Relaxed structures: P63/mmc Li3As(10-10) on P63/mmc WSe2(0001)

2 cells of Li3As(10-10) on 7 of WSe2(0001), with [1-21-3] along [5-4-10]; the film is strained by +0.4% and −2.4% in the plane and +0.1% along its normal. The learned potential PET-MAD placed the film on the substrate, for up to three pairs of terminations. DFT then relaxed up to 6 Å on each side of the interface, with the rest of the substrate held and the rest of the film rigid, and the same atoms of each slab alone.

The interface (24 As, 72 Li, 56 Se and 28 W atoms), relaxed in r2SCAN+rVV10:
180
Lattice="-1.6497 8.5719 0 -6.5986 -5.7146 0 0 0 61.44" pbc="T T F"
Se -6.592 -1.912 6.904
Se -3.293 -1.912 6.904
Se -4.942 0.946 6.904
Se -1.643 0.946 6.904
Se -6.592 3.803 6.904
Se -3.293 3.803 6.904
Se -1.643 6.66 6.904
W -6.595 -3.817 8.568
W -4.945 -0.959 8.568
W -1.646 -0.959 8.568
W -6.595 1.898 8.568
W -3.296 1.898 8.568
W -4.945 4.755 8.568
W -1.646 4.755 8.568
Se -6.595 -1.912 10.228
Se -3.296 -1.912 10.228
Se -4.945 0.945 10.228
Se -1.646 0.945 10.228
Se -6.595 3.803 10.228
Se -3.296 3.803 10.228
Se -1.646 6.66 10.228
Se -6.599 -3.81 13.544
Se -4.949 -0.952 13.544
Se -1.65 -0.952 13.544
Se -6.599 1.905 13.544
Se -3.299 1.905 13.544
Se -4.949 4.762 13.544
Se -1.65 4.762 13.544
W -6.599 -1.905 15.211
W -3.299 -1.905 15.211
W -4.949 0.952 15.211
W -1.65 0.952 15.211
W -6.599 3.81 15.211
W -3.299 3.81 15.211
W -1.65 6.667 15.211
Se -6.599 -3.81 16.877
Se -4.949 -0.952 16.877
Se -1.65 -0.952 16.877
Se -6.599 1.905 16.877
Se -3.299 1.905 16.877
Se -4.949 4.762 16.877
Se -1.65 4.762 16.877
Se -6.599 -1.905 20.086
Se -3.299 -1.905 20.086
Se -4.949 0.952 20.086
Se -1.65 0.952 20.086
Se -6.599 3.81 20.086
Se -3.299 3.81 20.086
Se -1.65 6.667 20.086
W -6.599 -3.81 21.752
W -4.949 -0.952 21.752
W -1.65 -0.952 21.752
W -6.599 1.905 21.752
W -3.299 1.905 21.752
W -4.949 4.762 21.752
W -1.65 4.762 21.752
Se -6.599 -1.905 23.419
Se -3.299 -1.905 23.419
Se -4.949 0.952 23.419
Se -1.65 0.952 23.419
Se -6.599 3.81 23.419
Se -3.299 3.81 23.419
Se -1.65 6.667 23.419
Se -6.655 -3.827 26.628
Se -1.705 -0.972 26.642
Se -6.649 1.891 26.645
Se -3.359 1.896 26.649
Se -1.711 4.748 26.644
Se -5.004 -0.961 26.652
Se -5.005 4.751 26.652
W -6.667 -1.928 28.301
W -3.354 -1.918 28.317
W -5.006 0.948 28.321
W -1.705 0.935 28.298
W -6.661 3.794 28.308
W -3.353 3.799 28.319
W -1.697 6.652 28.308
Se -6.655 -3.823 29.957
Se -5.022 -0.963 29.967
Se -1.696 -0.975 29.972
Se -6.659 1.899 29.995
Se -3.353 1.895 29.989
Se -5.013 4.747 29.993
Se -1.703 4.745 29.99
Li -4.559 -2.213 32.22
Li -1.442 0.808 32.164
Li -1.354 4.1 33.346
Li -4.668 1.22 33.397
Li -6.387 3.193 33.429
As -6.344 -3.5 33.458
As -3.05 -0.643 33.459
Li -3.077 6.065 33.459
As -7.171 0.787 34.479
As -3.873 3.643 34.451
Li -5.516 -1.129 34.605
Li -0.583 -0.156 34.635
Li -2.215 1.74 34.636
Li -3.876 -3.023 34.7
Li -5.503 2.199 35.816
Li -2.193 5.029 35.813
Li -6.347 -3.498 35.925
Li -3.052 -0.636 35.921
Li -6.34 -0.172 37.108
As -1.391 0.779 37.148
Li -7.986 1.718 37.091
Li -3.046 2.682 37.123
Li -4.677 4.577 37.122
As -4.686 -2.084 37.152
Li -5.516 -4.461 38.372
Li -7.157 -2.566 38.372
Li -2.216 -1.604 38.372
Li -3.857 0.291 38.372
As -5.511 2.201 38.372
As -2.212 5.058 38.372
Li -4.686 -2.085 39.628
Li -7.161 0.772 39.628
Li -1.387 0.772 39.628
Li -3.862 3.629 39.628
As -6.336 -3.514 40.883
As -3.037 -0.656 40.883
Li -4.691 1.254 40.883
Li -6.332 3.148 40.883
Li -1.392 4.111 40.883
Li -3.032 6.005 40.883
Li -3.866 -3.032 42.139
Li -5.507 -1.138 42.139
Li -0.567 -0.175 42.139
As -7.161 0.772 42.139
Li -2.208 1.719 42.139
As -3.862 3.629 42.139
Li -6.336 -3.514 43.395
Li -3.037 -0.656 43.395
Li -5.511 2.201 43.395
Li -2.212 5.058 43.395
As -4.686 -2.085 44.65
Li -6.34 -0.175 44.65
As -1.387 0.772 44.65
Li -7.981 1.72 44.65
Li -3.041 2.682 44.65
Li -4.682 4.577 44.65
Li -5.516 -4.461 45.906
Li -7.157 -2.566 45.906
Li -2.216 -1.604 45.906
Li -3.857 0.291 45.906
As -5.511 2.201 45.906
As -2.212 5.058 45.906
Li -4.686 -2.085 47.161
Li -7.161 0.772 47.161
Li -1.387 0.772 47.161
Li -3.862 3.629 47.161
As -6.336 -3.514 48.417
As -3.037 -0.656 48.417
Li -4.691 1.254 48.417
Li -6.332 3.148 48.417
Li -1.392 4.111 48.417
Li -3.032 6.005 48.417
As -7.158 0.772 49.638
As -3.859 3.629 49.638
Li -3.868 -3.032 49.661
Li -5.507 -1.141 49.663
Li -0.569 -0.174 49.661
Li -2.208 1.716 49.663
Li -6.334 -3.517 50.916
Li -3.035 -0.66 50.916
Li -5.508 2.198 50.874
Li -2.208 5.055 50.874
Li -6.342 -0.172 52.126
Li -7.983 1.715 52.13
Li -3.043 2.685 52.126
Li -4.684 4.573 52.13
As -4.686 -2.086 52.261
As -1.387 0.771 52.261
Li -5.478 -4.512 53.282
Li -7.198 -2.516 53.283
Li -2.178 -1.655 53.282
Li -3.898 0.341 53.283
As -5.507 2.203 53.352
As -2.207 5.061 53.352
Li -7.154 0.773 54.599
Li -3.855 3.63 54.599

The strained slab of P63/mmc Li3As(10-10) alone (24 As and 72 Li atoms), relaxed in r2SCAN+rVV10:
96
Lattice="-1.6497 8.5719 0 -6.5986 -5.7146 0 0 0 35.84" pbc="T T F"
Li -4.69 -2.095 6.697
Li -1.39 0.762 6.697
As -6.34 -3.524 7.925
As -3.041 -0.666 7.925
Li -4.657 1.195 8.016
Li -6.377 3.183 8.014
Li -1.358 4.052 8.016
Li -3.078 6.041 8.014
As -7.166 0.761 9.032
As -3.866 3.618 9.032
Li -3.875 -3.039 9.172
Li -5.51 -1.153 9.171
Li -0.576 -0.182 9.172
Li -2.21 1.704 9.171
Li -6.341 -3.525 10.421
Li -3.042 -0.667 10.421
Li -5.517 2.189 10.385
Li -2.217 5.047 10.385
Li -6.348 -0.183 11.641
Li -7.986 1.706 11.642
Li -3.049 2.674 11.641
Li -4.686 4.564 11.642
As -4.691 -2.095 11.665
As -1.392 0.762 11.665
Li -5.522 -4.472 12.897
Li -7.162 -2.577 12.897
Li -2.222 -1.614 12.897
Li -3.863 0.28 12.897
As -5.517 2.19 12.897
As -2.218 5.048 12.897
Li -4.692 -2.096 14.153
Li -7.167 0.762 14.153
Li -1.393 0.762 14.153
Li -3.868 3.619 14.153
As -6.342 -3.524 15.409
As -3.043 -0.667 15.409
Li -4.697 1.243 15.409
Li -6.338 3.138 15.409
Li -1.398 4.1 15.409
Li -3.038 5.995 15.409
Li -3.872 -3.043 16.664
Li -5.513 -1.148 16.664
Li -0.573 -0.186 16.664
As -7.167 0.762 16.664
Li -2.214 1.709 16.664
As -3.868 3.619 16.664
Li -6.342 -3.524 17.92
Li -3.043 -0.667 17.92
Li -5.517 2.19 17.92
Li -2.218 5.048 17.92
As -4.692 -2.096 19.175
Li -6.346 -0.186 19.175
As -1.393 0.762 19.175
Li -7.987 1.709 19.175
Li -3.047 2.672 19.175
Li -4.688 4.566 19.175
Li -5.522 -4.472 20.431
Li -7.162 -2.577 20.431
Li -2.222 -1.614 20.431
Li -3.863 0.28 20.431
As -5.517 2.19 20.431
As -2.218 5.048 20.431
Li -4.692 -2.096 21.686
Li -7.167 0.762 21.686
Li -1.393 0.762 21.686
Li -3.868 3.619 21.686
As -6.342 -3.524 22.942
As -3.043 -0.667 22.942
Li -4.697 1.243 22.942
Li -6.338 3.138 22.942
Li -1.398 4.1 22.942
Li -3.038 5.995 22.942
Li -3.874 -3.042 24.186
Li -5.513 -1.152 24.188
Li -0.575 -0.185 24.186
As -7.164 0.762 24.163
Li -2.214 1.706 24.188
As -3.865 3.619 24.163
Li -6.34 -3.528 25.441
Li -3.041 -0.671 25.441
Li -5.514 2.188 25.399
Li -2.215 5.045 25.399
Li -6.348 -0.183 26.651
Li -7.989 1.705 26.655
Li -3.049 2.675 26.651
Li -4.69 4.562 26.655
As -4.692 -2.096 26.786
As -1.393 0.761 26.786
Li -5.484 -4.523 27.807
Li -7.204 -2.527 27.808
Li -2.184 -1.666 27.807
Li -3.905 0.33 27.808
As -5.513 2.193 27.878
As -2.213 5.05 27.878
Li -7.16 0.763 29.124
Li -3.861 3.62 29.124
